Relaxed structures: I4/mmm WSi2(110) on P63mc GaN(11-20)

5 cells of WSi2(110) on 3 of GaN(11-20), with [001] along [1-101]; the film is strained by +2.0% and −4.8% in the plane and +0.9% along its normal. The learned potential PET-MAD placed the film on the substrate, for up to three pairs of terminations. DFT then relaxed up to 6 Å on each side of the interface, with the rest of the substrate held and the rest of the film rigid, and the same atoms of each slab alone.

The interface (72 Ga, 72 N, 60 Si and 30 W atoms), relaxed in r2SCAN+rVV10:
234
Lattice="5.1828 5.512 0 -10.3655 5.512 0 0 0 44.8" pbc="T T F"
N -4.525 4.575 6.815
N 0.658 4.575 6.815
N -7.115 6.446 6.815
N -1.933 6.446 6.815
N 3.25 6.446 6.815
N -4.525 10.087 6.815
Ga -0.126 0.725 7.043
Ga -7.901 4.783 7.041
Ga -2.718 4.783 7.041
Ga 2.465 4.783 7.041
Ga -5.309 6.237 7.043
Ga -0.126 6.237 7.043
N 0.642 1.835 8.402
Ga -2.591 1.857 8.364
Ga -5.184 3.653 8.363
N -1.95 3.675 8.402
Ga -0.001 3.653 8.363
N 3.233 3.675 8.402
N -4.54 7.347 8.402
N 0.642 7.347 8.402
Ga -7.774 7.369 8.364
Ga -2.591 7.369 8.364
Ga -5.184 9.165 8.363
N -1.95 9.187 8.402
Ga -0.005 0.911 10.019
Ga -7.779 4.6 10.019
N -4.551 4.583 9.991
Ga -2.597 4.6 10.019
N 0.632 4.583 9.991
Ga 2.586 4.6 10.019
N -7.143 6.439 9.991
Ga -5.188 6.424 10.019
N -1.96 6.439 9.991
Ga -0.005 6.424 10.019
N 3.223 6.439 9.991
N -4.551 10.095 9.991
Ga -2.592 1.837 11.586
N 0.639 1.837 11.586
Ga -5.183 3.675 11.586
N -1.953 3.675 11.586
Ga 0 3.675 11.586
N 3.23 3.675 11.586
Ga -7.774 7.349 11.586
N -4.544 7.349 11.586
Ga -2.592 7.349 11.586
N 0.639 7.349 11.586
Ga -5.183 9.187 11.586
N -1.953 9.187 11.586
Ga 0 0.919 13.177
Ga -7.774 4.593 13.177
N -4.544 4.593 13.177
Ga -2.592 4.593 13.177
N 0.639 4.593 13.177
Ga 2.591 4.593 13.177
N -7.135 6.431 13.177
Ga -5.183 6.431 13.177
N -1.953 6.431 13.177
Ga 0 6.431 13.177
N 3.23 6.431 13.177
N -4.544 10.105 13.177
Ga -2.592 1.837 14.768
N 0.639 1.837 14.768
Ga -5.183 3.675 14.768
N -1.953 3.675 14.768
Ga 0 3.675 14.768
N 3.23 3.675 14.768
Ga -7.774 7.349 14.768
N -4.544 7.349 14.768
Ga -2.592 7.349 14.768
N 0.639 7.349 14.768
Ga -5.183 9.187 14.768
N -1.953 9.187 14.768
Ga 0 0.919 16.36
Ga -7.774 4.593 16.36
N -4.544 4.593 16.36
Ga -2.592 4.593 16.36
N 0.639 4.593 16.36
Ga 2.591 4.593 16.36
N -7.135 6.431 16.36
Ga -5.183 6.431 16.36
N -1.953 6.431 16.36
Ga 0 6.431 16.36
N 3.23 6.431 16.36
N -4.544 10.105 16.36
Ga -2.592 1.837 17.951
N 0.639 1.837 17.951
Ga -5.183 3.675 17.951
N -1.953 3.675 17.951
Ga 0 3.675 17.951
N 3.23 3.675 17.951
Ga -7.774 7.349 17.951
N -4.544 7.349 17.951
Ga -2.592 7.349 17.951
N 0.639 7.349 17.951
Ga -5.183 9.187 17.951
N -1.953 9.187 17.951
Ga -0.011 0.923 19.544
Ga -7.782 4.591 19.531
N -4.55 4.583 19.543
Ga -2.598 4.588 19.537
N 0.633 4.588 19.544
Ga 2.583 4.595 19.542
N -7.146 6.426 19.527
Ga -5.194 6.42 19.517
N -1.955 6.42 19.535
Ga -0.006 6.424 19.542
N 3.222 6.431 19.546
N -4.55 10.117 19.526
Ga -2.609 1.825 21.134
Ga -5.199 3.635 21.112
N -1.976 3.67 21.137
Ga -0.026 3.679 21.123
N 3.215 3.673 21.131
Ga -2.605 7.341 21.119
Ga -7.805 7.361 21.095
N -4.553 7.352 21.083
Ga -5.203 9.178 21.086
N -1.96 9.165 21.103
N 0.61 1.848 21.16
N 0.625 7.312 21.156
N -7.167 6.399 22.623
Ga -5.239 6.394 22.614
N -4.531 10.132 22.638
Ga -7.779 4.578 22.69
N -4.587 4.587 22.695
Ga -2.652 4.618 22.71
N 0.653 4.572 22.729
N -1.987 6.437 22.72
N 3.242 6.378 22.718
Ga -0.007 0.906 22.75
Ga 2.612 4.541 22.782
Ga -0.041 6.414 22.782
N -4.662 7.326 24.142
Ga -2.65 1.808 24.208
N -1.964 3.615 24.185
Ga -5.305 3.659 24.241
Ga -0.012 3.661 24.246
Ga -5.157 9.182 24.155
N 3.299 3.587 24.309
Ga -7.639 7.227 24.28
N 0.641 7.407 24.272
N -2.039 9.244 24.311
Ga -2.65 7.3 24.36
N 0.721 1.663 24.481
Si -9.49 5.997 25.935
Si -5.069 6.991 25.887
Si -2.138 3.909 25.976
W -7.01 5.205 26.409
Si -4.484 4.522 26.544
Si -1.471 1.174 26.59
W 0.332 2.988 26.642
Si 1.985 4.858 26.578
Si -0.428 5.514 26.639
W 1.264 7.406 26.571
W -5.949 9.637 26.58
Si -3.573 8.841 26.692
W -2.768 6.349 26.765
Si -7.551 7.738 26.761
Si -1.133 8.158 26.757
Si -0.556 2.129 28.828
Si -2.957 2.853 28.787
Si 1.189 3.928 28.847
Si -7.812 4.379 28.791
Si -6.058 6.159 28.761
Si 0.486 6.532 28.839
Si -5.032 10.573 28.778
W -5.382 3.61 28.86
W -1.227 4.681 28.925
Si -3.665 5.435 28.87
W 2.894 5.801 28.857
W -8.482 6.889 28.897
Si -1.929 7.246 28.923
W -4.345 8.017 28.94
Si -6.742 8.744 28.864
Si -1.411 1.188 31.123
W 0.316 3.029 31.149
Si -2.109 3.767 31.138
Si -4.519 4.493 31.143
Si 2.037 4.88 31.141
W -6.934 5.236 31.138
Si -0.372 5.592 31.127
Si -9.361 5.976 31.141
Si -5.219 7.08 31.146
W 1.351 7.447 31.14
Si -7.627 7.797 31.116
Si -1.071 8.192 31.148
Si -3.486 8.915 31.118
W -5.908 9.666 31.142
W -2.793 6.337 31.163
Si -0.551 2.125 33.418
Si -2.965 2.838 33.418
W -5.388 3.585 33.417
Si 1.181 3.941 33.418
Si -7.807 4.33 33.418
W -1.241 4.687 33.417
Si -3.661 5.432 33.418
W 2.905 5.79 33.417
Si -6.075 6.146 33.418
Si 0.486 6.534 33.418
W -8.497 6.892 33.417
Si -1.929 7.248 33.418
W -4.351 7.994 33.417
Si -6.77 8.739 33.418
Si -5.038 10.555 33.418
W 0.314 3.033 35.639
W -6.942 5.238 35.639
W -2.796 6.34 35.639
W 1.35 7.443 35.639
W -5.906 9.648 35.639
Si -1.406 1.19 35.712
Si -2.111 3.773 35.713
Si -4.516 4.498 35.712
Si 2.035 4.875 35.713
Si -0.37 5.6 35.712
Si -9.367 5.978 35.713
Si -5.221 7.08 35.713
Si -7.626 7.805 35.712
Si -1.075 8.182 35.713
Si -3.479 8.907 35.712
W -5.383 3.58 37.857
W -1.236 4.683 37.857
W 2.91 5.785 37.857
W -8.492 6.887 37.857
W -4.346 7.99 37.857
Si -0.542 2.169 38.038
Si -2.971 2.788 38.034
Si 1.175 3.89 38.034
Si -7.798 4.373 38.038
Si -3.652 5.476 38.038
Si -6.081 6.095 38.034
Si 0.494 6.578 38.038
Si -1.935 7.198 38.034
Si -6.761 8.783 38.038
Si -5.044 10.505 38.034

The strained slab of I4/mmm WSi2(110) alone (60 Si and 30 W atoms), relaxed in r2SCAN+rVV10:
90
Lattice="5.1828 5.512 0 -10.3655 5.512 0 0 0 25.6" pbc="T T F"
Si -1.468 1.095 7.054
Si -2.178 3.804 7.054
Si -4.578 4.403 7.054
Si 1.968 4.906 7.054
Si -0.431 5.505 7.054
Si -9.434 6.009 7.054
Si -5.288 7.111 7.054
Si -7.687 7.71 7.054
Si -1.141 8.213 7.054
Si -3.541 8.812 7.054
W 0.25 3.001 7.184
W -7.005 5.205 7.184
W -2.859 6.308 7.184
W 1.287 7.41 7.184
W -5.969 9.615 7.184
Si -0.618 2.096 9.351
Si -3.029 2.803 9.351
W -5.451 3.552 9.398
Si 1.117 3.905 9.351
Si -7.874 4.301 9.351
W -1.305 4.654 9.398
Si -3.728 5.403 9.351
W 2.841 5.757 9.398
Si -6.138 6.11 9.351
Si 0.418 6.505 9.351
W -8.561 6.859 9.398
Si -1.992 7.213 9.351
W -4.415 7.961 9.398
Si -6.837 8.71 9.351
Si -5.102 10.52 9.351
Si -1.474 1.156 11.652
W 0.249 3 11.654
Si -2.175 3.742 11.651
Si -4.583 4.463 11.652
Si 1.971 4.844 11.651
W -7.007 5.205 11.654
Si -0.437 5.566 11.652
Si -9.431 5.947 11.651
W -2.861 6.307 11.654
Si -5.285 7.049 11.651
W 1.285 7.41 11.654
Si -7.693 7.771 11.652
Si -1.138 8.152 11.651
Si -3.547 8.873 11.652
W -5.971 9.615 11.654
Si -0.617 2.091 13.932
Si -3.031 2.805 13.932
W -5.454 3.551 13.931
Si 1.115 3.907 13.932
Si -7.873 4.296 13.932
W -1.307 4.654 13.931
Si -3.727 5.398 13.932
W 2.839 5.756 13.931
Si -6.141 6.112 13.932
Si 0.42 6.501 13.932
W -8.563 6.858 13.931
Si -1.995 7.215 13.932
W -4.417 7.961 13.931
Si -6.836 8.706 13.932
Si -5.104 10.522 13.932
Si -1.472 1.157 16.226
W 0.248 3 16.154
Si -2.178 3.739 16.227
Si -4.582 4.464 16.226
Si 1.969 4.842 16.227
W -7.008 5.205 16.154
Si -0.436 5.567 16.226
Si -9.433 5.944 16.227
W -2.862 6.307 16.154
Si -5.287 7.047 16.227
W 1.284 7.409 16.154
Si -7.692 7.771 16.226
Si -1.141 8.149 16.227
Si -3.545 8.874 16.226
W -5.972 9.614 16.154
W -5.449 3.547 18.371
W -1.303 4.649 18.371
W 2.844 5.751 18.371
W -8.558 6.854 18.371
W -4.412 7.956 18.371
Si -3.037 2.755 18.548
Si 1.109 3.857 18.548
Si -6.147 6.062 18.548
Si -2.001 7.164 18.548
Si -5.111 10.471 18.548
Si -0.608 2.135 18.552
Si -7.864 4.34 18.552
Si -3.718 5.442 18.552
Si 0.428 6.545 18.552
Si -6.827 8.75 18.552
